Relaxed structures from a DFT study of the Σ17 (530)[001] symmetric tilt grain boundary in bcc Mo

They can include metastable forms and reference structures, such as a clean host or a free molecule. Learned potentials proposed many of the starting structures, and made any amorphous part.

One form of the boundary (Mo48), relaxed in r2SCAN:
{"group": "P2_1/c", "cell": {"a": 3.151, "b": 26.369, "c": 9.32, "beta": 99.73}, "sites": [["Mo", "4e", 0.0458, 0.0515, 0.0878], ["Mo", "4e", 0.0864, 0.2254, 0.9765], ["Mo", "4e", 0.1115, 0.6117, 0.7039], ["Mo", "4e", 0.1562, 0.1522, 0.266], ["Mo", "4e", 0.1927, 0.5105, 0.8825], ["Mo", "4e", 0.2716, 0.0917, 0.5567], ["Mo", "4e", 0.2831, 0.6762, 0.9997], ["Mo", "4e", 0.3091, 0.7302, 0.2834], ["Mo", "4e", 0.3199, 0.1891, 0.7332], ["Mo", "4e", 0.3371, 0.5718, 0.177], ["Mo", "4e", 0.426, 0.0304, 0.8534], ["Mo", "4e", 0.4671, 0.6347, 0.473]]}

One form of the boundary (Mo50), relaxed in r2SCAN:
{"group": "P2_1", "cell": {"a": 3.151, "b": 27.5, "c": 9.32, "beta": 99.73}, "sites": [["Mo", "2a", 0.0279, 0.2483, 0.9791], ["Mo", "2a", 0.0419, 0.5932, 0.1349], ["Mo", "2a", 0.0556, 0.993, 0.0462], ["Mo", "2a", 0.103, 0.4428, 0.2514], ["Mo", "2a", 0.1057, 0.1498, 0.16], ["Mo", "2a", 0.1201, 0.8821, 0.2254], ["Mo", "2a", 0.1328, 0.6926, 0.3103], ["Mo", "2a", 0.1594, 0.2989, 0.2712], ["Mo", "2a", 0.1919, 0.0519, 0.3352], ["Mo", "2a", 0.1931, 0.5341, 0.4332], ["Mo", "2a", 0.2281, 0.7908, 0.4805], ["Mo", "2a", 0.2525, 0.2102, 0.4598], ["Mo", "2a", 0.2628, 0.3729, 0.5355], ["Mo", "2a", 0.2707, 0.9546, 0.5044], ["Mo", "2a", 0.2764, 0.6313, 0.6033], ["Mo", "2a", 0.338, 0.4698, 0.7221], ["Mo", "2a", 0.3397, 0.1128, 0.6299], ["Mo", "2a", 0.3598, 0.8707, 0.7152], ["Mo", "2a", 0.3638, 0.726, 0.7821], ["Mo", "2a", 0.3863, 0.2767, 0.7477], ["Mo", "2a", 0.4096, 0.8262, 0.9832], ["Mo", "2a", 0.4231, 0.5716, 0.8973], ["Mo", "2a", 0.4289, 0.0165, 0.8069], ["Mo", "2a", 0.4448, 0.4159, 0.0069], ["Mo", "2a", 0.485, 0.1716, 0.922]]}

One form of the boundary (Mo48), relaxed in r2SCAN:
{"group": "P2_1", "cell": {"a": 3.151, "b": 26.418, "c": 9.32, "beta": 99.73}, "sites": [["Mo", "2a", 0.03, 0.4688, 0.0137], ["Mo", "2a", 0.0395, 0.1329, 0.1136], ["Mo", "2a", 0.0506, 0.7201, 0.097], ["Mo", "2a", 0.0565, 0.8706, 0.1652], ["Mo", "2a", 0.0803, 0.3034, 0.1374], ["Mo", "2a", 0.1036, 0.7665, 0.3649], ["Mo", "2a", 0.1187, 0.0314, 0.2833], ["Mo", "2a", 0.1193, 0.5684, 0.1898], ["Mo", "2a", 0.175, 0.4057, 0.3076], ["Mo", "2a", 0.1883, 0.2082, 0.3929], ["Mo", "2a", 0.2081, 0.9278, 0.4605], ["Mo", "2a", 0.2446, 0.6731, 0.3755], ["Mo", "2a", 0.2558, 0.0927, 0.5712], ["Mo", "2a", 0.2673, 0.5104, 0.4841], ["Mo", "2a", 0.3044, 0.8181, 0.6343], ["Mo", "2a", 0.3338, 0.3474, 0.5962], ["Mo", "2a", 0.3518, 0.6167, 0.6599], ["Mo", "2a", 0.3522, 0.9886, 0.7504], ["Mo", "2a", 0.4119, 0.4497, 0.7762], ["Mo", "2a", 0.4127, 0.1452, 0.8686], ["Mo", "2a", 0.428, 0.7177, 0.8463], ["Mo", "2a", 0.4396, 0.8871, 0.9224], ["Mo", "2a", 0.4681, 0.2949, 0.8891], ["Mo", "2a", 0.4968, 0.5503, 0.9494]]}

The boundary's supercell (Mo144), relaxed in r2SCAN:
144
Lattice="9.4523 0 0 4.7262 9.186 0 0 0 26.3686" pbc="T T T"
Mo 6.699 8.232 0.264
Mo 9.849 8.232 0.264
Mo 13 8.232 0.264
Mo 3.549 1.209 0.789
Mo 6.7 1.209 0.789
Mo 9.851 1.21 0.789
Mo 1.966 3.37 1.344
Mo 5.117 3.37 1.343
Mo 8.267 3.371 1.343
Mo 3.542 5.534 1.87
Mo 6.692 5.534 1.87
Mo 9.843 5.534 1.869
Mo 5.125 7.688 2.422
Mo 8.275 7.688 2.423
Mo 11.426 7.687 2.422
Mo 1.976 0.662 2.959
Mo 5.126 0.662 2.959
Mo 8.277 0.662 2.959
Mo 3.521 2.807 3.483
Mo 6.672 2.808 3.482
Mo 9.823 2.807 3.482
Mo 5.09 5.007 4.014
Mo 8.241 5.007 4.015
Mo 11.392 5.007 4.015
Mo 6.758 7.123 4.616
Mo 9.909 7.123 4.616
Mo 13.06 7.123 4.616
Mo 0.47 0.135 5.077
Mo 3.621 0.135 5.078
Mo 6.771 0.135 5.077
Mo 1.867 2.283 5.711
Mo 5.018 2.283 5.711
Mo 8.168 2.283 5.71
Mo 3.39 4.422 6.057
Mo 6.541 4.422 6.057
Mo 9.692 4.422 6.057
Mo 5.424 6.664 7
Mo 8.575 6.664 7.003
Mo 11.725 6.664 7
Mo 6.965 8.863 7.134
Mo 10.116 8.862 7.134
Mo 13.267 8.863 7.134
Mo 4.595 4.275 8.183
Mo 7.746 4.274 8.182
Mo 10.896 4.275 8.182
Mo 3.046 2.077 8.33
Mo 6.196 2.076 8.329
Mo 9.346 2.077 8.333
Mo 5.755 9.028 9.256
Mo 8.906 9.028 9.257
Mo 12.057 9.028 9.257
Mo 4.232 6.886 9.608
Mo 7.383 6.887 9.608
Mo 10.534 6.887 9.608
Mo 2.829 4.742 10.238
Mo 5.98 4.742 10.238
Mo 9.131 4.742 10.238
Mo 4.393 2.543 10.703
Mo 7.544 2.543 10.703
Mo 10.695 2.543 10.703
Mo 2.727 0.426 11.301
Mo 5.878 0.426 11.3
Mo 9.029 0.426 11.301
Mo 5.884 7.414 11.835
Mo 9.035 7.414 11.835
Mo 12.185 7.414 11.835
Mo 4.338 5.268 12.358
Mo 7.489 5.268 12.358
Mo 10.639 5.268 12.358
Mo 2.761 3.108 12.894
Mo 5.912 3.107 12.894
Mo 9.063 3.108 12.894
Mo 1.178 0.954 13.448
Mo 4.329 0.954 13.448
Mo 7.48 0.954 13.448
Mo 4.328 7.976 13.973
Mo 7.479 7.977 13.973
Mo 10.629 7.977 13.973
Mo 5.911 5.815 14.527
Mo 9.062 5.816 14.528
Mo 12.213 5.816 14.528
Mo 4.335 3.652 15.054
Mo 7.486 3.652 15.054
Mo 10.637 3.652 15.054
Mo 2.752 1.499 15.607
Mo 5.903 1.498 15.607
Mo 9.054 1.498 15.607
Mo 5.901 8.524 16.143
Mo 9.052 8.524 16.144
Mo 12.203 8.524 16.144
Mo 4.356 6.379 16.667
Mo 7.506 6.378 16.667
Mo 10.657 6.379 16.667
Mo 2.787 4.179 17.199
Mo 5.937 4.179 17.199
Mo 9.088 4.179 17.199
Mo 1.119 2.063 17.8
Mo 4.27 2.063 17.8
Mo 7.42 2.063 17.8
Mo 7.407 9.051 18.262
Mo 10.558 9.051 18.262
Mo 13.709 9.051 18.262
Mo 6.01 6.903 18.895
Mo 9.161 6.903 18.896
Mo 12.312 6.903 18.896
Mo 4.487 4.764 19.242
Mo 7.638 4.764 19.241
Mo 10.788 4.764 19.242
Mo 2.454 2.522 20.185
Mo 5.604 2.522 20.187
Mo 8.755 2.522 20.184
Mo 0.911 0.323 20.318
Mo 4.063 0.324 20.319
Mo 7.213 0.323 20.319
Mo 3.282 4.911 21.367
Mo 6.433 4.912 21.367
Mo 9.584 4.911 21.367
Mo 4.833 7.109 21.517
Mo 7.983 7.11 21.513
Mo 11.133 7.109 21.515
Mo 2.121 0.158 22.441
Mo 5.273 0.158 22.441
Mo 8.424 0.158 22.441
Mo 3.645 2.299 22.793
Mo 6.796 2.299 22.792
Mo 9.946 2.3 22.793
Mo 5.048 4.444 23.422
Mo 8.198 4.444 23.422
Mo 11.35 4.444 23.422
Mo 3.484 6.643 23.887
Mo 6.635 6.643 23.888
Mo 9.785 6.643 23.888
Mo 5.15 8.76 24.485
Mo 8.3 8.76 24.485
Mo 11.451 8.76 24.485
Mo 1.993 1.772 25.019
Mo 5.144 1.772 25.019
Mo 8.294 1.772 25.019
Mo 3.539 3.918 25.542
Mo 6.69 3.918 25.542
Mo 9.841 3.918 25.542
Mo 5.116 6.078 26.078
Mo 8.266 6.079 26.078
Mo 11.417 6.078 26.078

The cleaved cell (Mo48), relaxed in r2SCAN:
48
Lattice="3.1508 0 0 -1.5754 9.186 0 0 0 39.3686" pbc="T T F"
Mo 1.188 4.058 7.082
Mo 2.763 2.094 7.504
Mo -0.387 9.107 8.062
Mo 1.188 6.972 8.523
Mo -0.385 4.773 8.997
Mo 1.19 2.58 9.625
Mo 2.761 0.428 10.127
Mo -0.384 7.443 10.647
Mo 1.194 5.298 11.186
Mo -0.388 3.143 11.757
Mo 1.19 0.973 12.302
Mo 1.19 8.006 12.815
Mo -0.382 5.857 13.365
Mo 1.193 3.685 13.902
Mo 2.76 1.527 14.458
Mo -0.386 8.548 14.988
Mo 1.221 6.404 15.51
Mo -0.352 4.205 16.037
Mo 1.127 2.083 16.645
Mo 1.122 9.074 17.101
Mo -0.279 6.921 17.743
Mo 1.353 4.785 18.079
Mo 2.467 2.535 19.035
Mo 0.922 0.34 19.159
Mo 0.159 4.919 20.208
Mo 1.714 7.111 20.368
Mo 2.136 0.156 21.28
Mo 0.506 2.296 21.632
Mo 1.925 4.437 22.259
Mo 0.353 6.636 22.729
Mo -1.135 8.76 23.326
Mo 2.016 1.768 23.859
Mo 0.414 3.913 24.38
Mo 1.986 6.076 24.908
Mo 0.419 8.235 25.466
Mo 0.419 1.219 26.003
Mo 1.992 3.369 26.553
Mo 0.417 5.521 27.067
Mo -1.161 7.691 27.611
Mo 1.997 0.659 28.182
Mo 0.419 2.804 28.722
Mo 1.989 4.975 29.241
Mo 0.418 7.127 29.742
Mo 0.42 0.133 30.372
Mo 1.993 2.332 30.845
Mo 0.418 4.468 31.306
Mo 1.992 6.64 31.864
Mo 0.419 8.604 32.286
